Relaxed surfaces of TiGeSi (Cmcm)

Miller indices refer to the conventional cell with roughly a = 3.6 Å, b = 14.3 Å, c = 3.6 Å. A slab's termination, or an adsorbate's site, needn't be the most stable one. Unless it was free, the lattice is the bulk crystal's, which may come from another functional.

A (010) slab with H added as an adsorbate (16 Ge, 1 H, 16 Si and 16 Ti atoms), relaxed in r2SCAN with the first 24 atoms held:
49
Lattice="0 7.2165 0 -7.1508 -3.6082 0 0 0 26.9993" pbc="T T F"
Ge -3.575 0.902 6.173
Ge 0 0.902 6.173
Ge -3.575 4.51 6.173
Ge 0 4.51 6.173
Ti -5.363 -0.902 6.762
Ti -1.788 -0.902 6.762
Ti -5.363 2.706 6.762
Ti -1.788 2.706 6.762
Si -5.363 -2.706 8.731
Si -3.575 -0.902 8.729
Si -5.363 0.902 8.731
Si -1.788 0.902 8.731
Si -3.575 2.706 8.729
Si 0 2.706 8.729
Si -1.788 4.51 8.731
Si 0 6.314 8.729
Ti -3.575 0.902 10.732
Ti 0 0.902 10.732
Ti -3.575 4.51 10.732
Ti 0 4.51 10.732
Ge -5.363 -0.902 11.354
Ge -1.788 -0.902 11.354
Ge -5.363 2.706 11.354
Ge -1.788 2.706 11.354
Ge -5.363 -2.704 13.152
Ge -5.363 0.9 13.152
Ge -1.788 0.904 13.152
Ge -1.788 4.508 13.152
Ti 0 6.314 13.748
Ti -3.569 -0.902 13.752
Ti -3.582 2.706 13.752
Ti 0 2.706 13.759
Si -5.356 -0.902 15.764
Si -1.787 -0.902 15.771
Si -3.575 0.902 15.767
Si 0 0.905 15.784
Si -5.364 2.706 15.771
Si -1.794 2.706 15.764
Si -3.575 4.51 15.767
Si 0 4.508 15.784
Ti -5.365 -2.703 17.733
Ti -5.365 0.899 17.733
Ti -1.786 0.905 17.733
Ti -1.786 4.507 17.733
Ge -3.557 -0.902 18.291
Ge -3.594 2.706 18.291
Ge 0 2.706 18.323
Ge 0 6.314 18.821
H 0 6.314 20.377

A (010) slab with H added as an adsorbate (16 Ge, 1 H, 16 Si and 16 Ti atoms), relaxed in r2SCAN with the first 24 atoms held:
49
Lattice="0 7.2165 0 -7.1508 -3.6082 0 0 0 26.9993" pbc="T T F"
Ge -3.575 0.902 6.173
Ge 0 0.902 6.173
Ge -3.575 4.51 6.173
Ge 0 4.51 6.173
Ti -5.363 -0.902 6.762
Ti -1.788 -0.902 6.762
Ti -5.363 2.706 6.762
Ti -1.788 2.706 6.762
Si -5.363 -2.706 8.731
Si -3.575 -0.902 8.729
Si -5.363 0.902 8.731
Si -1.788 0.902 8.731
Si -3.575 2.706 8.729
Si 0 2.706 8.729
Si -1.788 4.51 8.731
Si 0 6.314 8.729
Ti -3.575 0.902 10.732
Ti 0 0.902 10.732
Ti -3.575 4.51 10.732
Ti 0 4.51 10.732
Ge -5.363 -0.902 11.354
Ge -1.788 -0.902 11.354
Ge -5.363 2.706 11.354
Ge -1.788 2.706 11.354
Ge -5.363 0.899 13.147
Ge -1.79 4.51 13.144
Ge -5.367 -2.707 13.151
Ge -1.789 0.9 13.152
Ti -3.576 -0.905 13.77
Ti -7.15 2.698 13.764
Ti -3.577 2.706 13.767
Ti -0.006 2.712 13.766
Si -5.37 -0.899 15.769
Si -1.787 -0.896 15.775
Si -7.143 0.9 15.777
Si -3.581 0.896 15.785
Si -0.001 0.903 15.771
Si -5.362 2.703 15.771
Si -1.795 2.703 15.778
Si -3.576 4.509 15.782
Ti -5.395 -2.717 17.71
Ti -1.791 0.876 17.717
Ti -5.375 0.901 17.76
Ti -1.819 4.475 17.794
Ge -7.143 -0.924 18.289
Ge -3.61 -0.905 18.302
Ge -0.025 6.28 18.307
Ge -3.545 2.751 18.499
H -2.522 3.762 19.464

A (010) slab (16 Ge, 16 Si and 16 Ti atoms), relaxed in r2SCAN with the first 24 atoms held:
48
Lattice="0 7.2165 0 -7.1508 -3.6082 0 0 0 26.9993" pbc="T T F"
Ge -3.575 0.902 6.173
Ge 0 0.902 6.173
Ge -3.575 4.51 6.173
Ge 0 4.51 6.173
Ti -5.363 -0.902 6.762
Ti -1.788 -0.902 6.762
Ti -5.363 2.706 6.762
Ti -1.788 2.706 6.762
Si -5.363 -2.706 8.731
Si -3.575 -0.902 8.729
Si -5.363 0.902 8.731
Si -1.788 0.902 8.731
Si -3.575 2.706 8.729
Si 0 2.706 8.729
Si -1.788 4.51 8.731
Si 0 6.314 8.729
Ti -3.575 0.902 10.732
Ti 0 0.902 10.732
Ti -3.575 4.51 10.732
Ti 0 4.51 10.732
Ge -5.363 -0.902 11.354
Ge -1.788 -0.902 11.354
Ge -5.363 2.706 11.354
Ge -1.788 2.706 11.354
Ge -5.363 -2.707 13.147
Ge -5.363 0.903 13.147
Ge -1.788 0.901 13.147
Ge -1.788 4.511 13.147
Ti -3.576 -0.902 13.778
Ti -3.575 2.706 13.778
Ti 0 2.706 13.775
Ti 0 6.314 13.778
Si -5.364 -0.902 15.774
Si -1.789 -0.902 15.777
Si -3.575 0.902 15.784
Si 0 0.903 15.783
Si -5.362 2.706 15.777
Si -1.786 2.706 15.774
Si -3.575 4.51 15.784
Si 0 4.509 15.783
Ti -5.363 -2.705 17.751
Ti -5.363 0.901 17.751
Ti -1.788 0.903 17.751
Ti -1.788 4.509 17.751
Ge -3.575 -0.902 18.324
Ge -3.576 2.706 18.324
Ge 0 2.706 18.323
Ge 0 6.314 18.333
